Relaxed structures: F-43m BP(110) on Pnma LaScO3(001)

3 cells of BP(110) on 1 of LaScO3(001), with [1-1-2] along [100]; the film is strained by +4.4% and +3.1% in the plane and −1.0% along its normal. The learned potential PET-MAD placed the film on the substrate, for up to three pairs of terminations. DFT then relaxed up to 6 Å on each side of the interface, with the rest of the substrate held and the rest of the film rigid, and the same atoms of each slab alone.

The interface (42 B, 14 La, 42 O, 42 P and 14 Sc atoms), relaxed in r2SCAN+rVV10:
154
Lattice="5.7861 0 0 0 8.0829 0 0 0 56" pbc="T T F"
O 3.635 0.083 7.494
O 1.977 3.937 7.562
O 0.246 6.12 8.004
La 2.69 6.165 8.404
La 3.037 2.162 8.453
Sc 0.191 4.121 8.479
Sc 5.449 8.001 8.452
O 5.593 2.027 8.734
O 4.074 4.418 9.528
O 4.284 7.495 9.937
O 1.315 7.734 9.978
O 1.11 4.314 10.236
O 2.726 2.021 10.764
La 5.61 6.052 11.239
La 0.249 2.026 11.317
Sc 2.928 4.052 11.301
Sc 2.899 8.072 11.322
O 3.047 6.041 11.884
O 4.627 3.619 12.431
O 4.588 0.496 12.511
O 1.713 0.427 12.974
O 1.713 3.614 12.974
O 0.188 6.062 13.567
Sc 0 0 14.131
La 3.147 2.021 14.068
Sc 0 4.041 14.131
La 2.639 6.062 14.193
O 5.598 2.021 14.695
O 4.073 4.469 15.287
O 4.073 7.655 15.287
O 1.18 4.469 15.81
O 1.18 7.655 15.81
O 2.705 2.021 16.403
La 5.532 6.062 16.905
Sc 2.893 0 16.967
La 0.254 2.021 17.029
Sc 2.893 4.041 16.967
O 3.081 6.062 17.531
O 4.606 0.427 18.124
O 4.606 3.614 18.124
O 1.713 0.427 18.646
O 1.713 3.614 18.646
O 0.188 6.062 19.239
La 3.147 2.021 19.741
Sc 0 0 19.803
Sc 0 4.041 19.803
La 2.639 6.062 19.865
O 5.598 2.021 20.367
O 4.073 4.469 20.96
O 4.073 7.655 20.96
O 1.189 7.631 21.44
O 1.162 4.431 21.493
O 2.744 2.031 22.075
Sc 2.859 0.007 22.603
Sc 2.869 4.039 22.641
La 5.546 6.049 22.576
La 0.176 2.046 22.7
O 3.056 6.064 23.133
O 4.544 3.584 23.883
O 4.455 0.397 23.995
O 1.518 0.534 24.102
O 1.601 3.618 24.31
O 5.692 6.052 24.916
La 3.067 2.011 25.309
La 3.079 6.11 25.504
Sc 0.153 8.062 25.505
Sc 0.009 4.063 25.603
O 5.582 1.968 26.344
O 3.995 4.328 26.574
O 1.843 7.678 26.618
B 5.139 1.594 27.762
P 1.381 4.959 27.79
B 1.28 7.059 27.826
B 3.307 4.178 27.883
P 5.058 7.63 27.863
P 3.232 2.223 28.043
P 0.363 2.256 29.379
B 0.362 4.276 29.405
P 4.236 4.958 29.434
B 2.238 1.544 29.53
B 4.148 6.958 29.466
P 2.24 7.643 29.47
B 5.147 1.581 30.996
B 3.233 4.264 31.017
P 1.315 4.941 31.011
B 1.278 6.95 31.032
P 5.153 7.646 31.03
P 3.23 2.248 31.063
B 2.261 1.572 32.636
P 0.342 2.249 32.605
B 0.333 4.264 32.608
P 4.198 4.943 32.61
B 4.181 6.962 32.619
P 2.26 7.636 32.621
B 5.149 1.569 34.209
P 3.232 2.249 34.208
B 3.22 4.264 34.209
P 1.304 4.944 34.208
B 1.291 6.958 34.209
P 5.161 7.638 34.208
B 2.255 1.569 35.794
P 0.34 2.249 35.793
B 0.327 4.264 35.794
P 4.197 4.944 35.793
B 4.184 6.958 35.794
P 2.268 7.638 35.793
B 5.149 1.569 37.379
P 3.232 2.249 37.378
B 3.22 4.264 37.379
P 1.304 4.944 37.378
B 1.291 6.958 37.379
P 5.161 7.638 37.378
B 2.255 1.569 38.963
P 0.34 2.249 38.963
B 0.327 4.264 38.963
P 4.197 4.944 38.963
B 4.184 6.958 38.963
P 2.268 7.638 38.963
B 5.149 1.569 40.548
P 3.232 2.249 40.548
B 3.22 4.264 40.548
P 1.304 4.944 40.548
B 1.291 6.958 40.548
P 5.161 7.638 40.548
B 2.255 1.569 42.133
P 0.34 2.249 42.133
B 0.327 4.264 42.133
P 4.197 4.944 42.133
B 4.184 6.958 42.133
P 2.268 7.638 42.133
B 5.149 1.569 43.718
P 3.232 2.249 43.718
B 3.22 4.264 43.718
P 1.304 4.944 43.718
B 1.291 6.958 43.718
P 5.161 7.638 43.718
B 2.252 1.565 45.303
P 0.339 2.246 45.302
B 0.323 4.259 45.303
P 4.196 4.94 45.302
B 4.181 6.954 45.303
P 2.267 7.634 45.302
B 5.16 1.571 46.899
P 3.287 2.277 46.897
B 3.231 4.265 46.899
P 1.358 4.971 46.897
B 1.302 6.96 46.899
P 5.215 7.665 46.897
B 2.088 1.441 48.101
B 0.159 4.135 48.101
B 4.017 6.83 48.101
P 0.36 2.247 48.537
P 4.218 4.941 48.537
P 2.289 7.635 48.537

The strained slab of F-43m BP(110) alone (42 B and 42 P atoms), relaxed in r2SCAN+rVV10:
84
Lattice="5.7861 0 0 0 8.0829 0 0 0 34.56" pbc="T T F"
P 3.242 2.223 6.922
P 1.312 4.917 6.921
P 5.17 7.612 6.92
B 4.965 1.413 7.356
B 3.034 4.106 7.357
B 1.105 6.8 7.358
P 0.383 2.256 8.545
P 4.241 4.952 8.542
B 4.182 6.938 8.549
P 2.309 7.643 8.546
B 2.254 1.547 8.552
B 0.326 4.242 8.551
B 5.136 1.541 10.142
P 3.226 2.228 10.137
B 3.209 4.238 10.139
P 1.297 4.919 10.138
B 1.276 6.93 10.143
P 5.151 7.613 10.137
B 2.253 1.549 11.727
P 0.334 2.226 11.726
B 0.323 4.242 11.729
P 4.191 4.92 11.726
B 4.18 6.936 11.73
P 2.262 7.615 11.726
B 5.14 1.545 13.318
P 3.224 2.225 13.318
B 3.211 4.239 13.318
P 1.295 4.919 13.318
B 1.282 6.934 13.318
P 5.153 7.613 13.318
B 2.247 1.545 14.903
P 0.331 2.225 14.903
B 0.318 4.239 14.903
P 4.188 4.919 14.903
B 4.176 6.934 14.903
P 2.26 7.613 14.903
B 5.14 1.545 16.488
P 3.224 2.225 16.488
B 3.211 4.239 16.488
P 1.295 4.919 16.488
B 1.282 6.934 16.488
P 5.153 7.613 16.488
B 2.247 1.545 18.073
P 0.331 2.225 18.072
B 0.318 4.239 18.073
P 4.188 4.919 18.072
B 4.176 6.934 18.073
P 2.26 7.613 18.072
B 5.14 1.545 19.658
P 3.224 2.225 19.657
B 3.211 4.239 19.658
P 1.295 4.919 19.657
B 1.282 6.934 19.658
P 5.153 7.613 19.657
B 2.247 1.545 21.243
P 0.331 2.225 21.242
B 0.318 4.239 21.243
P 4.188 4.919 21.242
B 4.176 6.934 21.243
P 2.26 7.613 21.242
B 5.14 1.545 22.828
P 3.224 2.225 22.827
B 3.211 4.239 22.828
P 1.295 4.919 22.827
B 1.282 6.934 22.828
P 5.153 7.613 22.827
B 2.244 1.541 24.412
P 0.33 2.221 24.411
B 0.315 4.235 24.412
P 4.188 4.916 24.411
B 4.172 6.929 24.412
P 2.259 7.61 24.411
B 5.151 1.547 26.009
P 3.278 2.252 26.006
B 3.222 4.241 26.009
P 1.349 4.947 26.006
B 1.294 6.935 26.009
P 5.207 7.641 26.006
B 2.079 1.417 27.21
B 0.151 4.111 27.21
B 4.008 6.805 27.21
P 0.352 2.222 27.646
P 4.209 4.917 27.646
P 2.281 7.611 27.646

The interface (42 B, 14 La, 42 O, 42 P and 14 Sc atoms), relaxed in r2SCAN+rVV10:
154
Lattice="5.7861 0 0 0 8.0829 0 0 0 56" pbc="T T F"
O 2.027 0.126 7.516
O 2.025 3.919 7.512
O 0.11 6.065 7.956
La 3.05 2.028 8.329
La 2.761 6.067 8.255
Sc 0.2 4.091 8.412
Sc 0.201 8.038 8.414
O 5.535 2.023 8.555
O 4.121 4.442 9.521
O 4.125 7.679 9.524
O 1.122 4.363 10.148
O 1.125 7.756 10.144
O 2.673 2.022 10.625
La 5.508 6.062 11.099
La 0.252 2.023 11.248
Sc 2.917 4.045 11.184
Sc 2.918 8.081 11.184
O 3.098 6.063 11.744
O 4.594 0.462 12.358
O 4.593 3.58 12.358
O 1.713 0.427 12.859
O 1.713 3.614 12.859
O 0.188 6.062 13.451
Sc 0 0 14.015
La 3.147 2.021 13.953
Sc 0 4.041 14.015
La 2.639 6.062 14.078
O 5.598 2.021 14.579
O 4.073 4.469 15.172
O 4.073 7.655 15.172
O 1.18 4.469 15.695
O 1.18 7.655 15.695
O 2.705 2.021 16.288
La 5.532 6.062 16.789
Sc 2.893 0 16.852
La 0.254 2.021 16.914
Sc 2.893 4.041 16.852
O 3.081 6.062 17.416
O 4.606 0.427 18.008
O 4.606 3.614 18.008
O 1.713 0.427 18.531
O 1.713 3.614 18.531
O 0.188 6.062 19.124
La 3.147 2.021 19.625
Sc 0 0 19.688
Sc 0 4.041 19.688
La 2.639 6.062 19.75
O 5.598 2.021 20.252
O 4.073 4.469 20.844
O 4.073 7.655 20.844
O 1.184 7.652 21.325
O 1.162 4.437 21.382
O 2.759 2.037 21.985
Sc 2.884 4.055 22.492
La 5.54 6.078 22.5
Sc 2.875 8.076 22.491
La 0.216 2.004 22.621
O 3.032 6.064 23.012
O 4.624 3.74 23.667
O 4.512 0.295 23.813
O 1.589 0.522 23.999
O 1.778 3.7 24.282
O 0.266 6.08 24.808
La 3.165 1.985 25.205
Sc 5.776 4.029 25.341
La 2.716 5.993 25.35
Sc 0.157 0.044 25.429
O 5.566 2.032 25.669
O 4.078 4.529 26.519
O 1.886 7.844 26.543
P 4.481 7.274 27.722
B 4.556 5.15 27.759
B 2.539 8.011 27.838
P 0.737 4.59 27.865
P 2.579 1.916 28.002
B 0.851 2.697 28.224
P 5.436 1.852 29.421
P 3.593 4.59 29.424
P 1.611 7.277 29.412
B 5.475 7.92 29.372
B 3.593 2.609 29.507
B 1.702 5.287 29.451
P 2.61 1.895 31.048
B 0.705 2.58 31.016
P 0.691 4.596 31.007
B 4.562 5.275 31
P 4.521 7.279 30.988
B 2.604 7.962 31.002
P 5.497 1.895 32.597
B 3.583 2.579 32.621
P 3.581 4.597 32.594
B 1.658 5.268 32.604
P 1.639 7.286 32.594
B 5.503 7.962 32.588
P 2.604 1.902 34.191
B 0.688 2.582 34.191
P 0.675 4.596 34.191
B 4.545 5.276 34.191
P 4.533 7.29 34.191
B 2.617 7.97 34.191
P 5.497 1.902 35.776
B 3.581 2.582 35.776
P 3.568 4.596 35.776
B 1.652 5.276 35.776
P 1.64 7.29 35.776
B 5.51 7.97 35.776
P 2.604 1.902 37.361
B 0.688 2.582 37.361
P 0.675 4.596 37.361
B 4.545 5.276 37.361
P 4.533 7.29 37.361
B 2.617 7.97 37.361
P 5.497 1.902 38.945
B 3.581 2.582 38.946
P 3.568 4.596 38.945
B 1.652 5.276 38.946
P 1.64 7.29 38.945
B 5.51 7.97 38.946
P 2.604 1.902 40.53
B 0.688 2.582 40.531
P 0.675 4.596 40.53
B 4.545 5.276 40.531
P 4.533 7.29 40.53
B 2.617 7.97 40.531
P 5.497 1.902 42.115
B 3.581 2.582 42.116
P 3.568 4.596 42.115
B 1.652 5.276 42.116
P 1.64 7.29 42.115
B 5.51 7.97 42.116
P 2.604 1.902 43.7
B 0.688 2.582 43.701
P 0.675 4.596 43.7
B 4.545 5.276 43.701
P 4.533 7.29 43.7
B 2.617 7.97 43.701
P 5.498 1.905 45.284
B 3.584 2.586 45.285
P 3.569 4.6 45.284
B 1.656 5.28 45.285
P 1.64 7.294 45.284
B 5.513 7.974 45.285
P 2.55 1.874 46.879
B 0.677 2.58 46.882
P 0.621 4.569 46.879
B 4.534 5.274 46.882
P 4.479 7.263 46.879
B 2.606 7.968 46.882
B 5.677 0.016 48.083
B 3.748 2.71 48.083
B 1.82 5.404 48.083
P 5.476 1.904 48.519
P 3.547 4.599 48.519
P 1.619 7.293 48.519
